Relaxed crystal structures

HfSe3 (P21/m), relaxed in rev-vdW-DF2:
{"group": "P2_1/m", "cell": {"a": 5.389, "b": 3.718, "c": 9.436, "beta": 97.47}, "sites": [["Hf", "2e", 0.2143, 0.25, 0.3416], ["Se", "2e", 0.0517, 0.25, 0.8265], ["Se", "2e", 0.606, 0.25, 0.833], ["Se", "2e", 0.7372, 0.25, 0.4459]]}

HfSe5 (Cmcm), relaxed in rev-vdW-DF2:
{"group": "Cmcm", "cell": {"a": 3.686, "b": 13.696, "c": 12.327}, "sites": [["Hf", "4c", 0, 0.3212, 0.25], ["Se", "4c", 0, 0.6735, 0.25], ["Se", "8f", 0, 0.9372, 0.1519], ["Se", "8f", 0, 0.2151, 0.4386]]}

HfSe (R-3m), relaxed in rev-vdW-DF2:
{"group": "R-3m", "cell": {"a": 3.564, "c": 25.812}, "sites": [["Hf", "6c", 0, 0, 0.1181], ["Se", "6c", 0, 0, 0.3885]]}

Hf2Se (P-3m1), relaxed in rev-vdW-DF2:
{"group": "P-3m1", "cell": {"a": 3.454, "c": 6.037}, "sites": [["Se", "1a", 0, 0, 0], ["Hf", "2d", "1/3", "2/3", 0.3132]]}

HfSe4 (P21/m), relaxed in rev-vdW-DF2:
{"group": "P2_1/m", "cell": {"a": 9.002, "b": 3.692, "c": 7.827, "beta": 99.6}, "sites": [["Hf", "2e", 0.816, 0.25, 0.8325], ["Se", "2e", 0.1319, 0.25, 0.909], ["Se", "2e", 0.3752, 0.25, 0.3384], ["Se", "2e", 0.124, 0.25, 0.4052], ["Se", "2e", 0.5966, 0.25, 1.0509]]}

HfSe5 (Pmmn), relaxed in rev-vdW-DF2:
{"group": "Pmmn", "origin": 2, "cell": {"a": 3.686, "b": 12.301, "c": 7.115}, "sites": [["Hf", "2a", 0.25, 0.25, 0.1418], ["Se", "2b", 0.25, 0.75, 0.1426], ["Se", "4e", 0.25, 0.8484, 0.6356], ["Se", "4e", 0.25, 0.4378, 0.934]]}
